Relaxed structures: P3121 GeO2(10-10) on I41/amd SrCu2O2(100)

2 cells of GeO2(10-10) on 1 of SrCu2O2(100), with [0001] along [010]; the film is strained by −0.2% and −4.1% in the plane and +2.4% along its normal. The learned potential PET-MAD placed the film on the substrate, for up to three pairs of terminations. DFT then relaxed up to 6 Å on each side of the interface, with the rest of the substrate held and the rest of the film rigid, and the same atoms of each slab alone.

The interface (28 Cu, 30 Ge, 88 O and 14 Sr atoms), relaxed in r2SCAN+rVV10:
160
Lattice="5.4182 0 0 0 9.8326 0 0 0 56" pbc="T T F"
Cu 5.415 0.547 7.593
O 5.417 2.386 8.05
Cu 1.364 8.477 8.118
Cu 4.051 8.473 8.121
Sr 2.707 2.336 8.176
O 2.704 4.696 8.187
Sr 0.001 4.889 8.152
O 0 7.284 8.295
O 2.708 9.695 8.298
Cu 2.71 5.971 9.466
Cu 0 1.541 9.76
Cu 1.355 3.643 10.843
Cu 4.063 3.644 10.844
O 2.712 7.276 10.787
Sr 5.417 7.349 10.843
O 5.416 0.026 10.895
O 2.71 2.389 10.851
O 0 4.889 10.88
Sr 2.709 9.758 10.868
Cu 2.71 6.097 12.187
Cu 0.001 1.19 12.285
O 2.709 0.013 13.582
O 0 2.471 13.582
Sr 2.709 2.458 13.582
Sr 0 4.916 13.582
O 2.709 4.903 13.582
O 0 7.361 13.582
Cu 1.355 8.604 13.582
Cu 4.064 8.604 13.582
Cu 0 1.229 14.937
Cu 2.709 6.145 14.937
Sr 2.709 0 16.292
O 2.709 2.445 16.292
Cu 1.355 3.687 16.292
Cu 4.064 3.687 16.292
O 0 4.929 16.292
Sr 0 7.374 16.292
O 2.709 7.388 16.292
O 0 9.819 16.292
Cu 0 1.229 17.646
Cu 2.709 6.145 17.646
O 2.709 0.013 19.001
O 0 2.471 19.001
Sr 2.709 2.458 19.001
Sr 0 4.916 19.001
O 2.709 4.903 19.001
O 0 7.361 19.001
Cu 1.355 8.604 19.001
Cu 4.064 8.604 19.001
Cu 0.007 1.124 20.228
Cu 2.695 5.929 20.548
Sr 5.416 7.289 21.594
O 5.417 9.774 21.613
O 0.012 4.861 21.691
Sr 2.753 9.722 21.677
O 2.764 2.346 21.752
Cu 1.404 3.628 21.796
Cu 4.078 3.624 21.755
O 2.671 7.18 21.916
Cu 0.148 1.411 22.726
Cu 2.671 6.322 23.571
O 5.323 7.408 23.946
O 0.411 2.702 23.967
Sr 5.328 5.017 24.506
Cu 1.248 8.495 24.503
Cu 3.991 8.509 24.549
Sr 2.81 2.419 24.631
Cu 5.415 0.689 24.919
O 2.769 5.127 25.131
O 2.582 9.666 25.105
O 4.606 1.773 26.299
O 0.887 6.64 26.476
O 3.766 8.045 26.713
O 0.849 4.035 26.793
Ge 2.051 5.346 26.759
O 2.03 1.63 26.911
Ge 2.62 9.681 26.969
Ge 0.478 2.348 27.294
Ge 5.351 7.82 27.448
O 1.015 9.164 27.544
O 3.209 5.214 28.048
O 3.621 0.044 28.396
O 5.328 2.336 28.96
O 5.199 7.047 29.006
Ge 3.924 1.387 29.438
Ge 3.758 6.163 29.439
O 2.598 2.473 29.776
O 2.483 7.28 29.808
O 4.301 5.196 30.781
O 4.271 0.45 30.869
O 1.627 4.697 31.128
O 1.612 9.61 31.107
Ge 2.094 3.031 31.35
Ge 2.085 7.959 31.358
Ge 0.256 0.584 31.855
Ge 0.256 5.5 31.855
O 0.705 2.247 32.077
O 0.705 7.163 32.077
O 3.438 2.82 32.443
O 3.438 7.737 32.443
O 5.228 4.871 33.411
O 5.228 9.787 33.411
Ge 3.876 3.836 33.786
Ge 3.876 8.753 33.786
O 2.521 4.874 34.159
O 2.521 9.79 34.159
O 4.334 2.833 35.127
O 4.334 7.749 35.127
O 1.625 2.237 35.5
O 1.625 7.154 35.5
Ge 2.086 0.579 35.725
Ge 2.086 5.495 35.725
Ge 0.256 3.042 36.225
Ge 0.256 7.958 36.225
O 0.705 4.705 36.447
O 0.705 9.621 36.447
O 3.438 0.362 36.813
O 3.438 5.278 36.813
O 5.228 2.413 37.781
O 5.228 7.329 37.781
Ge 3.876 1.378 38.156
Ge 3.876 6.295 38.156
O 2.521 2.416 38.529
O 2.521 7.332 38.529
O 4.334 0.374 39.497
O 4.334 5.291 39.497
O 1.625 4.695 39.87
O 1.625 9.612 39.87
Ge 2.086 3.037 40.095
Ge 2.086 7.953 40.095
Ge 0.256 0.584 40.595
Ge 0.256 5.5 40.595
O 0.705 2.247 40.816
O 0.705 7.163 40.816
O 3.438 2.82 41.183
O 3.438 7.737 41.183
O 5.228 4.879 42.155
O 5.228 9.795 42.155
Ge 3.909 3.805 42.532
Ge 3.909 8.721 42.532
O 2.535 4.792 42.979
O 2.535 9.708 42.979
O 4.396 2.717 43.8
O 4.396 7.634 43.8
O 1.694 2.155 44.511
O 1.694 7.072 44.511
Ge 2.091 0.459 44.552
Ge 2.091 5.375 44.552
Ge 0.212 2.936 45.01
Ge 0.212 7.853 45.01
O 0.679 4.599 45.212
O 0.679 9.515 45.212
O 3.459 0.265 45.63
O 3.459 5.182 45.63
O 5.061 2.388 46.563
O 5.061 7.304 46.563
Ge 3.771 1.315 47.004
Ge 3.771 6.231 47.004
O 2.957 1.294 48.399
O 2.957 6.211 48.399

The strained slab of P3121 GeO2(10-10) alone (30 Ge and 60 O atoms), relaxed in r2SCAN+rVV10:
90
Lattice="5.4182 0 0 0 9.8326 0 0 0 35.84" pbc="T T F"
O 0.792 6.4 6.775
O 4.42 1.136 7.014
O 3.825 8.353 7.014
O 1.923 1.608 7.302
Ge 0.028 7.878 7.39
Ge 2.949 0.119 7.545
O 0.193 3.754 7.695
O 1.244 9.031 7.653
Ge 0.297 1.95 7.845
Ge 0.884 5.264 8.13
O 2.475 5.115 8.892
O 5.065 6.412 8.991
O 3.218 9.765 9.262
O 5.408 1.812 9.596
Ge 3.595 5.959 9.978
Ge 3.879 1.208 10.194
O 2.717 2.492 10.469
O 2.627 7.312 10.473
O 4.382 5.181 11.35
O 4.231 0.352 11.664
O 1.673 4.673 11.818
O 1.617 9.565 11.758
Ge 2.132 2.997 12.021
Ge 2.137 7.931 12.023
Ge 0.289 0.553 12.526
Ge 0.289 5.47 12.526
O 0.738 2.216 12.747
O 0.738 7.133 12.747
O 3.471 2.79 13.113
O 3.471 7.706 13.113
O 5.261 4.84 14.082
O 5.261 9.757 14.082
Ge 3.909 3.806 14.456
Ge 3.909 8.722 14.456
O 2.554 4.843 14.83
O 2.554 9.76 14.83
O 4.367 2.802 15.797
O 4.367 7.718 15.797
O 1.658 2.207 16.17
O 1.658 7.123 16.17
Ge 2.119 0.548 16.395
Ge 2.119 5.464 16.395
Ge 0.289 3.011 16.895
Ge 0.289 7.928 16.895
O 0.738 4.674 17.117
O 0.738 9.591 17.117
O 3.471 0.332 17.483
O 3.471 5.248 17.483
O 5.261 2.382 18.452
O 5.261 7.299 18.452
Ge 3.909 1.348 18.826
Ge 3.909 6.264 18.826
O 2.554 2.385 19.2
O 2.554 7.302 19.2
O 4.367 0.344 20.167
O 4.367 5.26 20.167
O 1.658 4.665 20.54
O 1.658 9.581 20.54
Ge 2.119 3.006 20.765
Ge 2.119 7.923 20.765
Ge 0.289 0.553 21.265
Ge 0.289 5.47 21.265
O 0.738 2.216 21.487
O 0.738 7.133 21.487
O 3.471 2.79 21.853
O 3.471 7.706 21.853
O 5.261 4.848 22.826
O 5.261 9.765 22.826
Ge 3.942 3.775 23.202
Ge 3.942 8.691 23.202
O 2.568 4.762 23.65
O 2.568 9.678 23.65
O 4.429 2.687 24.47
O 4.429 7.603 24.47
Ge 2.124 0.428 25.223
O 1.727 2.125 25.182
Ge 2.124 5.344 25.223
O 1.727 7.041 25.182
Ge 0.245 2.906 25.68
Ge 0.245 7.822 25.68
O 0.712 4.569 25.882
O 0.712 9.485 25.882
O 3.492 0.235 26.301
O 3.492 5.151 26.301
O 5.094 2.357 27.234
O 5.094 7.274 27.234
Ge 3.804 1.284 27.675
Ge 3.804 6.201 27.675
O 2.99 1.264 29.07
O 2.99 6.18 29.07

The interface (28 Cu, 30 Ge, 88 O and 14 Sr atoms), relaxed in r2SCAN+rVV10:
160
Lattice="5.4182 0 0 0 9.8326 0 0 0 53.76" pbc="T T F"
Cu 5.415 0.547 7.454
O 5.417 2.386 7.911
Sr 2.707 2.336 8.037
O 2.704 4.696 8.048
Sr 0.001 4.889 8.013
Cu 1.364 8.477 7.979
Cu 4.051 8.473 7.982
O 0 7.284 8.156
O 2.708 9.695 8.159
Cu 2.71 5.971 9.326
Cu 0 1.541 9.621
O 2.712 7.276 10.648
O 2.71 2.389 10.712
Cu 1.355 3.643 10.704
Cu 4.063 3.644 10.705
O 0 4.889 10.741
Sr 5.417 7.349 10.704
Sr 2.709 9.758 10.729
O 5.416 0.026 10.756
Cu 2.71 6.097 12.048
Cu 0.001 1.19 12.146
O 2.709 0.013 13.443
O 0 2.471 13.443
Sr 2.709 2.458 13.443
Sr 0 4.916 13.443
O 2.709 4.903 13.443
O 0 7.361 13.443
Cu 1.355 8.604 13.443
Cu 4.064 8.604 13.443
Cu 0 1.229 14.798
Cu 2.709 6.145 14.798
Sr 2.709 0 16.152
O 2.709 2.445 16.152
Cu 1.355 3.687 16.152
Cu 4.064 3.687 16.152
O 0 4.929 16.152
Sr 0 7.374 16.152
O 2.709 7.388 16.152
O 0 9.819 16.152
Cu 0 1.229 17.507
Cu 2.709 6.145 17.507
O 2.709 0.013 18.862
O 0 2.471 18.862
Sr 2.709 2.458 18.862
Sr 0 4.916 18.862
O 2.709 4.903 18.862
O 0 7.361 18.862
Cu 1.355 8.604 18.862
Cu 4.064 8.604 18.862
Cu 0.012 1.222 20.193
Cu 2.71 6.098 20.247
O 5.413 4.842 21.533
Sr 5.414 7.335 21.487
O 2.718 7.384 21.536
O 0.036 9.81 21.521
Sr 2.721 9.811 21.584
Cu 1.343 3.609 21.672
Cu 4.06 3.613 21.663
O 2.703 2.406 21.855
Cu 5.399 1.216 22.873
Cu 2.704 6.538 23.173
O 5.414 7.338 23.902
Cu 1.339 8.529 24.233
O 5.301 2.367 24.289
Sr 5.395 4.944 24.286
Cu 4.094 8.539 24.351
O 2.68 5.262 24.541
Sr 2.765 2.482 24.611
O 2.687 9.798 24.732
Cu 0.114 0.902 25.382
O 1.214 4.147 26.345
Ge 2.702 5.099 26.317
O 4.157 4.128 26.382
O 0.825 9.356 26.514
Ge 2.579 9.616 26.584
O 3.916 8.569 26.733
O 2.846 1.401 27.205
O 2.63 6.378 27.461
Ge 0.115 3.893 27.791
O 5.342 2.147 27.898
Ge 5.37 8.684 27.969
O 5.326 6.931 28.084
Ge 3.933 1.452 28.658
Ge 3.862 6.227 28.744
O 1.578 8.927 28.831
O 1.548 4.139 28.888
O 4.358 4.58 28.964
O 4.403 9.662 29.084
O 3.169 2.081 30.059
O 3.241 6.964 30.171
Ge 1.86 3.227 30.321
Ge 1.914 8.105 30.338
O 0.48 2.223 30.717
O 0.506 7.151 30.735
O 2.301 4.241 31.674
O 2.301 9.157 31.674
O 5.01 4.836 32.047
O 5.01 9.752 32.047
Ge 0.052 1.578 32.273
Ge 0.052 6.495 32.273
Ge 3.641 4.032 32.773
Ge 3.641 8.948 32.773
O 4.09 2.368 32.994
O 4.09 7.285 32.994
O 1.405 1.795 33.36
O 1.405 6.711 33.36
O 3.195 4.66 34.329
O 3.195 9.577 34.329
Ge 1.843 0.779 34.703
Ge 1.843 5.695 34.703
O 0.488 4.658 35.077
O 0.488 9.574 35.077
O 2.301 1.782 36.044
O 2.301 6.699 36.044
O 5.01 2.378 36.417
O 5.01 7.294 36.417
Ge 0.052 4.037 36.642
Ge 0.052 8.953 36.642
Ge 3.641 1.573 37.142
Ge 3.641 6.49 37.142
O 4.09 4.827 37.364
O 4.09 9.743 37.364
O 1.405 4.253 37.73
O 1.405 9.169 37.73
O 3.195 2.202 38.699
O 3.195 7.119 38.699
Ge 1.843 3.237 39.073
Ge 1.843 8.153 39.073
O 0.488 2.199 39.447
O 0.488 7.116 39.447
O 2.301 4.241 40.414
O 2.301 9.157 40.414
O 5.01 4.836 40.787
O 5.01 9.752 40.787
Ge 0.052 1.578 41.012
Ge 0.052 6.495 41.012
Ge 3.621 4.043 41.501
Ge 3.621 8.959 41.501
O 4.089 2.382 41.71
O 4.089 7.299 41.71
O 1.353 1.827 42.179
O 1.353 6.744 42.179
O 2.989 4.6 43.005
O 2.989 9.516 43.005
Ge 1.869 0.888 43.602
Ge 1.869 5.804 43.602
O 5.403 0.396 43.911
O 5.403 5.312 43.911
O 2.938 2.147 44.352
O 2.938 7.064 44.352
Ge 4.346 1.466 45.024
Ge 4.346 6.382 45.024
O 1.992 4.906 45.318
O 1.992 9.822 45.318
O 0.169 2.619 45.46
Ge 0.406 4.306 45.454
O 0.169 7.536 45.46
Ge 0.406 9.223 45.454
O 4.565 0.272 46.322
O 4.565 5.188 46.322

The strained slab of P3121 GeO2(10-10) alone (30 Ge and 60 O atoms), relaxed in r2SCAN+rVV10:
90
Lattice="5.4182 0 0 0 9.8326 0 0 0 33.6" pbc="T T F"
O 0.554 4.523 6.837
O 0.552 9.44 6.836
O 3.267 3.904 6.872
O 3.265 8.819 6.871
Ge 4.733 3.81 7.811
Ge 1.999 4.687 7.771
Ge 4.731 8.725 7.809
Ge 1.998 9.603 7.77
O 2.445 1.41 8.134
O 2.445 6.326 8.136
O 5.096 2.185 8.287
O 5.095 7.101 8.286
Ge 3.851 1.394 9.211
Ge 3.852 6.311 9.212
O 1.585 3.992 9.336
O 4.365 4.652 9.34
O 1.585 8.91 9.336
O 4.363 9.568 9.339
O 3.332 2.086 10.705
O 3.333 7.004 10.706
Ge 1.948 3.17 10.807
Ge 1.948 8.086 10.807
O 0.557 2.182 11.16
O 0.557 7.098 11.159
O 2.319 4.254 12.126
O 2.319 9.17 12.126
O 5.027 4.849 12.498
O 5.027 9.766 12.498
Ge 0.07 1.592 12.724
Ge 0.07 6.508 12.724
Ge 3.658 4.045 13.224
Ge 3.658 8.961 13.224
O 4.108 2.382 13.445
O 4.108 7.298 13.445
O 1.423 1.808 13.811
O 1.423 6.724 13.811
O 3.212 4.674 14.78
O 3.212 9.59 14.78
Ge 1.86 0.792 15.154
Ge 1.86 5.708 15.154
O 0.505 4.671 15.528
O 0.505 9.587 15.528
O 2.319 1.796 16.495
O 2.319 6.712 16.495
O 5.027 2.391 16.868
O 5.027 7.308 16.868
Ge 0.07 4.05 17.093
Ge 0.07 8.966 17.093
Ge 3.658 1.587 17.593
Ge 3.658 6.503 17.593
O 4.108 4.84 17.815
O 4.108 9.756 17.815
O 1.423 4.266 18.181
O 1.423 9.183 18.181
O 3.212 2.216 19.15
O 3.212 7.132 19.15
Ge 1.86 3.25 19.524
Ge 1.86 8.166 19.524
O 0.505 2.213 19.898
O 0.505 7.129 19.898
O 2.319 4.254 20.865
O 2.319 9.17 20.865
O 5.027 4.849 21.238
O 5.027 9.766 21.238
Ge 0.07 1.592 21.463
Ge 0.07 6.508 21.463
Ge 3.638 4.056 21.952
Ge 3.638 8.972 21.952
O 4.106 2.396 22.161
O 4.106 7.312 22.161
O 1.37 1.841 22.63
O 1.37 6.757 22.63
O 3.007 4.613 23.456
O 3.007 9.529 23.456
Ge 1.887 0.901 24.053
Ge 1.887 5.817 24.053
O 0.003 0.409 24.362
O 0.003 5.325 24.362
O 2.956 2.16 24.803
O 2.956 7.077 24.803
Ge 4.363 1.479 25.475
Ge 4.363 6.395 25.475
O 2.01 0.003 25.769
O 2.01 4.919 25.769
O 0.186 2.633 25.911
Ge 0.424 4.32 25.905
O 0.186 7.549 25.911
Ge 0.424 9.236 25.905
O 4.583 0.285 26.773
O 4.583 5.201 26.773
